Relaxed crystal structures

Sc2GaF9 (P-3m1), relaxed in r2SCAN:
{"group": "P-3m1", "cell": {"a": 5.567, "c": 6.831}, "sites": [["Sc", "2d", "1/3", "2/3", 0.3244], ["Ga", "1a", 0, 0, 0], ["F", "3f", 0.5, 0, 0.5], ["F", "6i", 0.1603, 0.8397, 0.1582]]}

ScBrF2 (P4/mmm), relaxed in r2SCAN:
{"group": "P4/mmm", "cell": {"a": 4.019, "c": 5.297}, "sites": [["Sc", "1a", 0, 0, 0], ["Br", "1b", 0, 0, 0.5], ["F", "2f", 0, 0.5, 0]]}

Sc3IF8 (P4/mmm), relaxed in r2SCAN:
{"group": "P4/mmm", "cell": {"a": 4.033, "c": 13.803}, "sites": [["Sc", "1a", 0, 0, 0], ["Sc", "2g", 0, 0, 0.2914], ["I", "1b", 0, 0, 0.5], ["F", "2f", 0, 0.5, 0], ["F", "2g", 0, 0, 0.146], ["F", "4i", 0, 0.5, 0.2889]]}

Sc2GaSe2F5 (I-4m2), relaxed in r2SCAN:
{"group": "I-4m2", "cell": {"a": 3.998, "c": 24.428}, "sites": [["Sc", "4e", 0, 0, 0.0825], ["Ga", "2c", 0, 0.5, 0.25], ["Se", "4e", 0, 0, 0.1936], ["F", "2a", 0, 0, 0], ["F", "4f", 0, 0.5, 0.0859], ["F", "4f", 0, 0.5, 0.922]]}

Sc3IF8 (Amm2), relaxed in r2SCAN:
{"group": "Amm2", "cell": {"a": 4.031, "b": 8.983, "c": 12.975}, "sites": [["Sc", "4d", 0, 0.2832, 0], ["Sc", "2a", 0, 0, 0.2358], ["I", "2a", 0, 0, 0.8901], ["F", "4d", 0, 0.1703, 0.1336], ["F", "2a", 0, 0, 0.5441], ["F", "4d", 0, 0.3542, 0.8532], ["F", "4e", 0.5, 0.2906, 0.0051], ["F", "2b", 0.5, 0, 0.2315]]}

Sc3IF8 (I4mm), relaxed in r2SCAN:
{"group": "I4mm", "cell": {"a": 4.023, "c": 27.014}, "sites": [["Sc", "2a", 0, 0, 0], ["Sc", "2a", 0, 0, 0.1483], ["Sc", "2a", 0, 0, 0.2975], ["I", "2a", 0, 0, 0.4034], ["F", "2a", 0, 0, 0.0724], ["F", "2a", 0, 0, 0.2219], ["F", "4b", 0, 0.5, 1.0041], ["F", "4b", 0, 0.5, 0.1466], ["F", "4b", 0, 0.5, 0.2947]]}
